Relaxed structures: amorphous Al34Y34Si32 oxynitride with 31% N

A learned potential made each cell by melting and quenching, and DFT then relaxed it at 0 K.

A cell of the glass, with its volume free (Al14N18O41Si13Y14), relaxed in r2SCAN+rVV10:
100
Lattice="10.9103 0 0 0 10.9103 0 0 0 10.9103" pbc="T T T"
O 4.007 1.695 0.449
Si 5 5.428 0.37
O 6.607 8.839 0.437
O 6.414 0.824 0.559
O 10.126 9.439 0.726
N 3.772 4.383 0.751
Y 4.453 8.409 0.822
Si 9.744 7.79 1.045
O 1.835 0.241 1.196
Y 8.525 0.728 1.193
O 9.283 4.636 1.335
O 10.533 2.134 1.419
Y 1.595 5.452 1.444
Si 5.121 0.965 1.556
Si 3.711 3.002 1.701
O 5.452 6.229 1.744
O 0.127 7.236 1.888
N 2.804 7.549 1.944
Al 7.251 8.687 2.027
O 8.559 7.578 2.114
O 4.623 10.43 2.138
Al 1.19 1.511 2.245
Y 1.185 9.334 2.232
Si 9.631 3.39 2.266
O 8.259 2.493 2.506
N 2.217 2.997 2.471
N 5.066 2.335 2.566
O 7.75 10.199 2.787
O 5.972 8.14 3.097
Si 5.516 6.542 3.384
N 10.499 3.952 3.576
Si 2.703 7.199 3.604
O 0.743 0.602 3.668
O 10.464 9.169 3.718
O 1.653 5.934 3.804
Y 6.657 3.149 3.947
Y 10.326 7.069 4.095
O 2.295 8.705 4.185
Y 4.422 9.498 4.206
N 6.424 5.466 4.334
N 4.167 6.88 4.369
Al 8.023 9.703 4.481
Y 1.759 3.575 4.689
O 8.337 8.017 4.772
Al 10.761 10.496 4.782
O 9.069 0.061 5.139
Si 9.736 4.105 5.083
O 8.575 2.987 5.172
Al 7.605 6.522 5.321
O 3.657 0.165 5.45
O 6.606 1.563 5.506
O 6.455 9.697 5.451
N 9.135 5.624 5.584
Al 8.322 1.453 5.998
O 3.494 3.918 6.002
N 0.083 3.99 6.24
O 0.402 7.159 6.231
O 0.837 9.933 6.171
Al 2.156 0.182 6.329
O 1.388 1.718 6.278
Y 4.698 5.779 6.318
O 6.438 7.19 6.554
Al 10.539 5.698 6.832
Y 5.197 0.86 6.93
Si 6.53 8.811 6.879
Al 0.037 2.41 7.174
Al 1.07 8.444 7.232
N 9.36 1.561 7.48
N 5.206 9.481 7.722
Al 3.566 3.632 7.776
O 7.782 9.123 7.808
N 2.867 7.796 7.87
O 2.709 10.524 7.933
O 5.223 4.265 7.991
Si 3.668 9.209 8.337
O 3.844 2.027 8.502
N 6.761 1.247 8.571
N 2.501 4.826 8.626
N 10.619 5.591 8.655
O 0.633 2.874 8.765
N 0.148 8.665 8.836
Si 8.442 1.46 8.891
Si 0.96 4.472 9.162
Al 2.871 6.51 9.224
Si 10.852 7.112 9.538
Y 6.712 9.993 9.502
Y 5.664 2.805 9.733
O 8.749 10.869 9.823
Al 10.354 10.026 9.857
O 0.317 0.686 10.006
Y 2.529 0.655 9.98
O 3.805 9.62 9.974
N 8.834 2.595 10.121
Y 8.601 4.967 10.326
O 4.361 6.616 10.28
O 1.425 6.712 10.297
Al 10.671 2.413 10.394
N 9.485 7.051 10.513
O 6.364 4.775 10.649
O 0.635 4.06 10.759

A cell of the glass, with its volume free (Al14N18O41Si13Y14), relaxed in r2SCAN+rVV10:
100
Lattice="10.8649 0 0 0 10.8649 0 0 0 10.8649" pbc="T T T"
O 0.048 2.159 0.179
N 0.047 4.837 0.279
Al 8.18 9.107 0.271
N 9.942 9.374 0.404
O 3.895 9.01 0.624
N 0.827 7.324 0.809
Y 6.673 6.068 0.94
Si 10.32 3.427 0.985
O 8.702 3.474 1.011
O 4.589 5.298 1.002
Y 2.821 0.098 1.209
O 6.707 9.438 1.223
O 5.009 0.897 1.262
Y 4.323 3.051 1.405
Si 0.109 8.682 1.51
O 7.704 1.169 1.663
Al 0.908 5.737 1.723
N 2.355 4.555 2.035
O 1.209 9.734 2.145
Al 6.337 0.073 2.163
Si 7.847 2.672 2.167
O 6.457 3.676 2.243
O 2.964 7.246 2.226
Al 4.352 8.366 2.257
O 2.612 1.957 2.4
O 0.099 3.109 2.525
Al 3.782 5.746 2.577
O 5.401 7.038 2.798
Si 1.745 3.233 2.919
O 7.98 5.919 2.991
O 10.117 8.249 2.957
O 4.49 9.897 3.14
O 10.849 5.746 3.231
Al 9.432 6.733 3.58
N 8.449 3.019 3.72
Al 7.284 4.457 3.724
O 6.835 0.139 3.872
O 4.013 5.165 4.204
Y 1.179 8.858 4.186
N 1.675 3.301 4.628
O 2.435 10.663 4.58
Y 10.285 4.021 4.656
Si 3.824 9.836 4.667
Y 8.872 0.818 4.782
O 3.433 8.251 4.774
Y 5.248 6.919 5.146
O 6.462 4.755 5.242
N 10.63 10.375 5.243
Al 2.917 4.429 5.369
O 9.45 6.206 5.352
Al 6.166 0.396 5.461
O 5.914 2.127 5.468
O 6.999 8.085 5.48
Y 1.299 1.286 5.806
N 4.736 10.309 5.971
N 10.009 2.307 6.08
Si 5.827 3.554 6.177
O 0.833 8.181 6.291
N 7.582 10.668 6.541
N 2.429 5.735 6.598
N 4.214 3.862 6.705
Si 7.531 8.955 6.735
Si 10.629 9.445 6.654
Si 9.267 6.774 6.886
N 9.198 8.482 7.035
Al 1.302 6.878 7.357
O 5.042 6.314 7.494
N 2.995 1.024 7.575
O 6.637 3.417 7.611
Si 3.736 5.313 7.581
O 7.935 6.119 7.616
Si 4.245 10.687 7.554
Si 9.918 2.446 7.748
O 10.547 6.287 7.813
N 0.594 10.22 7.963
O 6.652 8.478 8.082
Al 7.424 0.363 8.314
N 0.664 2.147 8.337
O 9.397 3.868 8.371
Al 7.788 4.488 8.405
O 3.673 9.384 8.426
N 5.552 0.501 8.489
Si 1.608 0.751 8.546
O 8.874 1.385 8.515
Y 4.558 2.494 8.623
Al 6.342 6.778 8.689
O 1.713 7.554 8.987
Al 1.95 9.299 8.986
O 3.256 5.018 9.126
O 6.827 5.206 9.667
O 7.82 10.249 9.778
Y 1.513 3.591 9.886
Y 5.519 9.556 10.03
Y 10.166 0.326 10.079
Y 10.223 6.854 10.111
O 5.384 7.326 10.122
N 1.8 10.83 10.063
O 3.373 2.567 10.403
Y 3.264 6.874 10.728
O 8.173 7.36 10.785

A cell of the glass, with its volume free (Al13N18O38Si13Y13), relaxed in r2SCAN+rVV10:
95
Lattice="10.6 0 0 0 10.6 0 0 0 10.6" pbc="T T T"
Al 4.219 0.801 0.255
Al 7.359 2.719 0.429
Si 6.834 10.292 0.426
N 2.122 7.294 0.498
O 2.833 10.375 0.707
Y 8.768 5.507 0.836
N 6.423 4.3 0.881
Al 9.712 10.391 0.981
O 4.191 2.312 1.088
Y 3.44 5.679 1.277
O 5.407 10.465 1.327
N 10.302 1.619 1.553
N 8.014 9.952 1.597
O 0.166 4.931 1.658
N 10.423 9.066 2.065
O 7.414 2.437 2.197
Al 0.506 3.301 2.292
O 2.239 3.341 2.477
N 8.426 7.116 2.536
Si 3.651 2.502 2.606
Y 0.657 6.922 2.603
Si 8.792 8.761 2.579
Y 1.703 10.144 2.644
Al 6.323 3.79 2.679
Al 8.955 1.967 2.794
O 5.228 6.725 2.91
O 3.82 8.923 2.996
Al 4.913 10.328 3.049
O 2.756 6.418 3.294
N 3.544 0.946 3.366
N 4.765 3.403 3.533
Al 6.919 6.649 3.508
O 9.897 3.231 3.629
O 7.263 4.905 3.643
Si 3.962 7.444 3.638
O 8.501 1.098 4.187
O 6.217 10.196 4.19
O 1.089 0.919 4.289
O 8.729 9.202 4.28
O 1.456 8.62 4.375
O 0.216 6.049 4.712
Si 7.689 10.427 4.789
Si 2.65 1.058 4.869
O 6.777 7.456 5.034
Y 8.997 4.829 5.1
Si 4.477 3.172 5.243
O 3.948 7.836 5.3
N 2.844 2.619 5.504
Y 10.119 1.613 5.679
Si 2.455 8.771 5.693
Y 10.162 7.93 5.834
O 5.456 2.111 6.002
Y 1.681 4.617 6.009
O 4.602 4.624 6.003
N 2.909 10.365 5.97
Al 5.629 7.972 6.207
O 7.892 0.189 6.369
N 10.418 3.637 6.444
O 7.484 4.106 6.758
O 1.656 7.85 6.786
O 9.18 6.346 6.986
Al 5.985 4.978 7.075
O 5.564 9.49 7.186
O 0.405 0.553 7.275
Y 6.42 1.337 7.636
N 5.875 6.789 7.566
Y 2.46 1.033 7.877
O 9.755 8.704 7.884
O 2.606 3.406 8.018
Y 9.17 4.42 8.201
O 3.214 5.882 8.178
Y 7.949 7.659 8.631
Al 10.479 10.134 8.581
N 5.363 4.084 8.718
Si 3.725 4.411 8.705
Al 4.507 6.946 8.73
Si 5.166 9.642 8.785
O 0.655 4.95 8.933
N 4.474 0.586 9.012
Y 0.806 7.183 9.035
O 3.948 8.548 9.166
O 1.422 9.443 9.174
Si 1.54 3.689 9.382
O 7.484 5.587 9.468
N 1.023 2.204 9.723
N 6.558 9.262 9.695
N 9.577 0.356 9.886
Si 6.067 5.004 10.024
O 9.538 6.966 10.066
N 8.932 3.21 10.218
O 2.903 4.285 10.184
O 6.821 1.223 10.336
O 4.972 6.224 10.293
Si 10.083 1.924 10.371
Al 2.592 8.915 10.389

A cell of the glass, with its volume free (Al14N18O41Si13Y14), relaxed in r2SCAN+rVV10:
100
Lattice="10.8246 0 0 0 10.8246 0 0 0 10.8246" pbc="T T T"
Al 2.118 9.999 0.153
Si 7.39 7.652 0.28
O 6.056 8.603 0.347
Al 1.321 1.907 0.599
O 8.091 2.888 0.707
N 4.933 3.895 0.796
O 1.83 8.479 1.011
Al 9.951 2.955 1.239
O 1.624 0.356 1.31
N 7.705 10.582 1.277
Si 3.026 7.389 1.365
O 10.024 4.684 1.587
Y 7.961 5.132 1.737
N 8.133 7.649 1.788
Y 5.246 10.216 1.807
Al 7.603 1.532 1.87
O 0.796 2.625 2.123
N 2.197 6.108 2.071
Si 5.015 3.116 2.336
N 5.882 1.671 2.545
O 4.044 8.055 2.511
Si 7.987 9.278 2.486
O 9.212 1.973 2.633
Y 0.236 7.998 2.625
O 3.491 3.102 2.941
Y 0.908 4.592 3.036
O 5.772 4.46 3.086
O 9.416 9.415 3.28
O 3.8 10.48 3.386
Y 2.186 1.183 3.494
Y 3.873 5.633 3.467
O 6.692 9.593 3.479
O 8.171 4.748 3.733
O 0.03 6.34 4.033
O 1.556 8.785 4.119
Al 3.386 8.855 4.146
Si 9.772 1.866 4.177
O 0.142 0.775 4.405
O 10.464 3.291 4.738
Al 6.592 4.845 4.652
Y 5.424 0.415 4.905
O 3.457 7.193 4.896
O 2.392 4.61 5.021
N 8.428 1.333 5.055
O 6.932 6.55 5.123
O 3.351 1.394 5.331
Y 9.082 5.854 5.291
Y 9.537 10.031 5.435
O 4.921 5.034 5.491
Y 1.339 7.085 5.736
N 4.401 9.417 5.781
O 7.29 3.871 5.931
O 9.742 7.829 5.9
Si 7.898 2.397 6.237
Si 3.516 4.606 6.215
Y 5.3 7.32 6.295
Al 0.018 3.331 6.499
O 10.801 5.151 6.734
O 7.604 9.679 6.716
Al 2.865 1.782 6.962
O 1.91 9.172 6.96
N 6.579 1.651 7.065
O 4.041 3.286 7.1
O 3.104 5.88 7.138
O 9.24 2.791 7.193
Si 3.513 9.628 7.194
N 1.327 2.596 7.449
O 10.246 9.794 7.602
Al 7.066 0.068 7.845
Y 8.707 8.116 7.846
N 3.591 0.356 7.923
Al 5.642 2.987 7.911
O 6.631 6.796 8.014
N 0.538 7.347 8.243
Si 0.739 9.069 8.166
Si 10.618 5.803 8.287
O 3.972 8.391 8.3
N 8.988 5.785 8.598
O 6.812 4.078 8.707
Si 7.349 5.632 8.911
O 8.272 0.471 9.144
Y 2.573 6.406 9.124
Al 1.137 3.096 9.201
O 0.847 4.907 9.188
N 5.948 10.262 9.171
Si 4.523 0.394 9.342
Y 8.7 2.534 9.371
O 4.179 4.697 9.413
O 4.979 2.095 9.452
O 1.268 9.716 9.513
Al 4.766 8.742 9.92
O 8.239 8.553 9.992
N 2.53 2.661 10.333
Si 4.039 3.285 10.313
Al 7.517 10.193 10.318
N 10.653 2.418 10.405
N 6.893 6.071 10.562
N 3.891 10.303 10.662
Al 5.079 5.563 10.753
N 3.974 7.09 10.778

A cell of the glass, with its volume free (Al14N18O41Si13Y14), relaxed in r2SCAN+rVV10:
100
Lattice="10.772 0 0 0 10.772 0 0 0 10.772" pbc="T T T"
O 2.68 0.647 0.124
Al 2.047 6.887 0.309
Y 9.658 7.512 0.332
Al 3.832 4.625 0.471
O 3.641 7.884 0.477
Si 4.202 0.567 0.638
O 8.053 5.736 0.697
O 4.964 9.934 0.765
Y 1.126 9.886 1.019
N 2.517 3.457 1.113
Si 5.026 7.228 1.067
N 7.518 10.554 1.33
O 10.599 1.081 1.421
Y 6.84 2.3 1.396
O 4.546 5.788 1.652
Y 0.56 4.68 1.765
Si 6.19 9.719 1.91
O 1.734 6.495 2.018
O 4.218 1.167 2.141
N 6.099 8.025 2.119
N 10.176 9.071 2.103
Si 8.225 5.343 2.307
O 6.971 4.166 2.393
O 9.532 6.608 2.44
Al 3.199 2.602 2.562
O 9.379 4.187 2.664
O 2.41 9.099 2.838
Y 9.313 0.175 2.99
Si 9.896 7.978 3.354
N 4.315 3.527 3.521
Al 1.958 7.431 3.497
O 5.771 10.247 3.467
O 2.093 1.574 3.577
O 7.487 6.079 3.646
O 7.472 1.572 3.659
Y 5.241 5.457 3.71
Al 6.909 7.769 3.804
Y 3.503 10.482 3.971
O 8.463 8.589 4.143
O 10.25 2 4.154
O 1.25 4.036 4.224
Si 1.018 2.443 4.471
Y 8.239 3.503 4.517
N 3.105 6.401 4.532
N 0.363 7.73 4.467
Al 6.377 0.664 4.734
Si 4.705 3.086 5.077
N 5.623 7.645 5.05
O 4.756 1.387 5.201
O 10.317 10.385 5.185
O 6.183 3.79 5.321
Al 2.334 4.954 5.387
Al 0.736 9.076 5.642
Al 3.864 7.566 5.695
N 2.662 9.215 5.847
Al 10.161 1.269 5.997
O 1.106 1.92 6.021
N 3.505 3.646 6.139
N 7.015 0.124 6.329
O 8.96 2.559 6.292
O 7.933 6.685 6.636
Y 8.533 9.113 6.559
Al 6.264 7.263 6.705
O 1.917 5.609 7.014
Y 3.121 1.652 7.243
O 4.648 6.76 7.292
O 10.728 8.871 7.399
O 9.686 0.457 7.539
O 9.986 5.306 7.588
Si 2.794 9.636 7.562
Si 6.111 10.257 7.652
N 6.585 8.641 7.833
N 4.373 10.342 7.883
Y 3.659 4.911 8.019
Si 8.631 6.03 7.991
N 1.645 0.016 8.077
Y 7.863 2.093 8.056
O 5.733 2.562 8.111
O 2.654 8.204 8.342
Y 0.66 6.707 8.427
Si 0.047 10.348 8.381
O 7.494 5.097 8.716
O 6.989 0.137 8.962
O 9.12 7.273 8.974
N 3.322 2.843 9.133
Y 4.666 8.237 9.135
Si 4.977 2.741 9.513
O 0.457 2.352 9.989
N 10.062 10.478 9.971
O 2.996 5.712 10.05
Al 6.775 5.341 10.292
Al 8.064 0.056 10.355
Al 2.129 2.375 10.424
O 5.86 6.879 10.435
N 8.475 1.914 10.467
N 5.474 4.037 10.5
O 0.996 8.195 10.47
Si 10.098 1.41 10.649
O 5.247 1.477 10.569
O 0.379 5.827 10.683

A cell of the glass, with its volume free (Al14N19O41Si13Y15), relaxed in r2SCAN+rVV10:
102
Lattice="10.9976 0 0 0 10.9976 0 0 0 10.9976" pbc="T T T"
Y 5.11 1.56 0.02
N 10.051 0.912 0.282
Si 10.504 2.568 0.335
Al 2.714 10.561 0.366
Al 8.428 0.068 0.48
O 2.744 1.424 0.486
N 6.739 0.278 1.089
Si 5.724 5.63 1.306
N 5.732 7.382 1.287
Al 10.915 10.381 1.282
O 9.085 7 1.749
O 3.334 9.709 1.838
O 9.072 10.033 1.785
N 10.935 2.9 1.941
O 4.286 5.144 1.948
Y 3.52 7.444 2.019
N 7.195 5.319 2.116
O 0.508 5.716 2.248
N 0.304 8.457 2.24
Al 7.363 7.149 2.341
O 5.669 2.247 2.401
Si 6.946 1.171 2.54
O 8.459 2.009 2.638
Si 10.499 7.031 2.563
Si 0.431 4.185 2.837
N 0.493 0.086 2.901
Al 10.279 1.526 3.039
Al 8.26 9.86 3.413
Y 4.149 3.564 3.488
O 1.764 3.823 3.736
Y 7.88 3.986 3.67
N 7.202 8.357 3.676
Si 0.147 9.534 3.667
Y 2.873 10.73 3.661
N 7.177 0.296 3.98
O 10.189 4.285 3.963
O 4.524 7.271 4.05
O 10.176 6.825 4.179
O 5.881 4.259 4.439
Si 5.68 8.339 4.524
O 1.575 9.153 4.462
O 4.823 9.816 4.532
N 9.688 9.611 4.57
O 10.386 1.65 4.871
Si 10.167 5.452 5.148
Al 5.771 0.218 5.158
N 4.748 1.72 5.39
Al 1.75 4.041 5.547
O 1.993 0.485 5.551
O 3.456 4.246 5.703
Y 8.668 7.873 5.704
Al 5.866 3.1 5.771
N 8.624 5.506 5.76
Si 0.591 1.234 5.907
O 7.664 2.804 5.967
N 0.563 5.29 6.036
N 6.157 7.874 6.083
Y 4.533 6.177 6.225
Y 8.649 0.741 6.289
O 1.261 2.615 6.483
O 2.517 7.178 6.481
Y 1.717 9.299 6.644
O 6.656 10.753 6.63
O 10.917 0.142 6.924
Al 7.819 4.398 6.921
O 0.047 7.804 6.872
O 5.996 4.41 6.979
Si 1.086 6.543 7.059
Y 3.287 1.656 7.244
Al 6.443 9.141 7.31
O 3.671 10.481 7.452
O 8.179 8.869 7.71
O 9.065 1.494 8.351
O 4.381 6.115 8.45
O 8.132 4.35 8.631
N 1.423 6.05 8.666
O 5.47 8.951 8.737
O 2.766 8.581 8.809
O 1.77 1.038 8.932
Si 3.989 9.703 8.851
Y 5.323 4.239 9.049
Y 10.811 0.122 9.238
Al 3.02 6.827 9.219
Al 8.243 2.695 9.321
N 3.675 2.79 9.33
Si 8.637 8.729 9.277
O 10.228 8.868 9.332
O 6.566 2.342 9.657
Al 0.603 4.864 9.74
Si 2.257 2.184 10.035
O 7.873 7.527 10.021
O 8.05 10.072 10.043
N 0.82 3.147 10.301
N 4.237 10.473 10.318
O 10.505 5.862 10.608
Y 0.703 7.854 10.666
O 9.132 3.322 10.776
O 6.06 5.002 10.851
Y 8.39 5.522 10.88
N 1.065 10.018 10.914
O 2.756 7.006 10.981
Y 6.083 9.183 10.968
